Relaxed point defects in GaCo4Ti3Ge2Fe2 (P3m1)

Each is one defect in a periodic cell, named by the atoms that it adds and removes. Nearby atoms may have rearranged, and its site needn't be the most stable one. Unless it was free, the lattice is the bulk crystal's, which may come from another functional.

One Fe vacancy (Co32Fe15Ga8Ge16Ti24, net moment 1.3 μB), relaxed in r2SCAN:
95
Lattice="8.3185 -7.0204 -0.1316 0 6.834 -9.9306 16.6369 -13.668 19.8611" pbc="T T T"
Ti 6.241 1.014 -8.365
Co 8.313 -0.143 -7.556
Co 2.08 3.379 -7.479
Ge 4.163 2.221 -6.644
Fe 8.324 -2.439 -5.917
Fe 6.257 1.061 -5.853
Ti 10.398 -3.607 -5.085
Ti 4.167 -0.095 -5.028
Co 6.282 -1.223 -4.225
Co 4.157 2.263 -4.141
Ge 8.323 -2.402 -3.394
Ge 2.08 1.095 -3.32
Ge 6.245 1.11 -3.332
Fe 10.398 -3.575 -2.586
Fe 4.163 -0.051 -2.532
Ti 8.323 -4.715 -1.757
Ti 12.473 -4.715 -1.757
Ti 6.247 -1.198 -1.704
Co 10.398 -5.872 -0.902
Co 14.559 -5.867 -0.949
Co 4.163 -2.356 -0.886
Co 8.318 -2.359 -0.885
Ga 6.242 -3.513 -0.079
Ga 10.398 -3.516 -0.074
Ga 4.158 -0.004 -0.008
Ga 8.318 -0.002 -0.018
Co 8.328 -4.671 0.778
Co 12.468 -4.671 0.778
Co 6.234 -1.154 0.839
Co 2.08 -1.143 0.847
Ti 14.555 -5.82 1.566
Ti 4.158 -2.309 1.633
Ti 8.321 -2.305 1.628
Ti 10.398 -5.804 1.678
Co 12.483 -6.977 2.374
Co 6.245 -3.466 2.446
Co 10.398 -3.432 2.426
Ge 10.398 -8.111 3.227
Ge 14.551 -8.122 3.217
Ge 8.335 -4.615 3.284
Ge 12.462 -4.615 3.284
Fe 12.472 -9.273 4.013
Fe 16.64 -9.284 4.009
Fe 14.539 -5.773 4.078
Ti 14.552 -10.428 4.836
Ti 8.418 -6.883 4.878
Ti 12.378 -6.883 4.878
Ti 16.629 -6.929 4.902
Ti 10.398 -3.504 4.919
Co 10.398 -8.109 5.743
Co 14.514 -8.057 5.706
Co 8.308 -4.555 5.794
Co 12.488 -4.555 5.794
Ge 12.473 -9.236 6.537
Ge 16.629 -9.233 6.529
Ge 10.398 -5.728 6.596
Ge 14.552 -5.724 6.599
Fe 14.555 -10.391 7.328
Fe 18.717 -10.395 7.316
Fe 8.324 -6.879 7.387
Fe 12.472 -6.879 7.387
Fe 16.633 -6.885 7.399
Ti 16.636 -11.541 8.166
Ti 20.797 -11.541 8.166
Ti 10.398 -8.04 8.234
Ti 14.55 -8.032 8.226
Co 18.717 -12.699 8.973
Co 22.874 -12.701 8.982
Co 12.478 -9.193 9.046
Co 16.633 -9.19 9.045
Ga 14.554 -10.347 9.852
Ga 18.717 -10.344 9.851
Ga 12.478 -6.836 9.912
Ga 16.638 -6.838 9.922
Co 16.636 -11.499 10.704
Co 20.797 -11.499 10.704
Co 10.398 -7.976 10.763
Co 14.562 -7.988 10.77
Ti 18.717 -12.652 11.497
Ti 12.476 -9.139 11.558
Ti 16.638 -9.143 11.563
Co 16.635 -13.805 12.308
Co 20.798 -13.805 12.308
Co 14.551 -10.3 12.377
Ge 18.717 -14.962 13.148
Ge 22.883 -14.956 13.147
Ge 16.633 -11.447 13.218
Fe 20.793 -16.118 13.939
Fe 18.717 -12.613 14.005
Ti 22.881 -17.262 14.766
Co 18.717 -14.949 15.635
Co 16.639 -11.405 15.721
Ge 20.804 -16.067 16.46
Fe 22.878 -17.225 17.258
Ti 18.717 -14.872 18.163
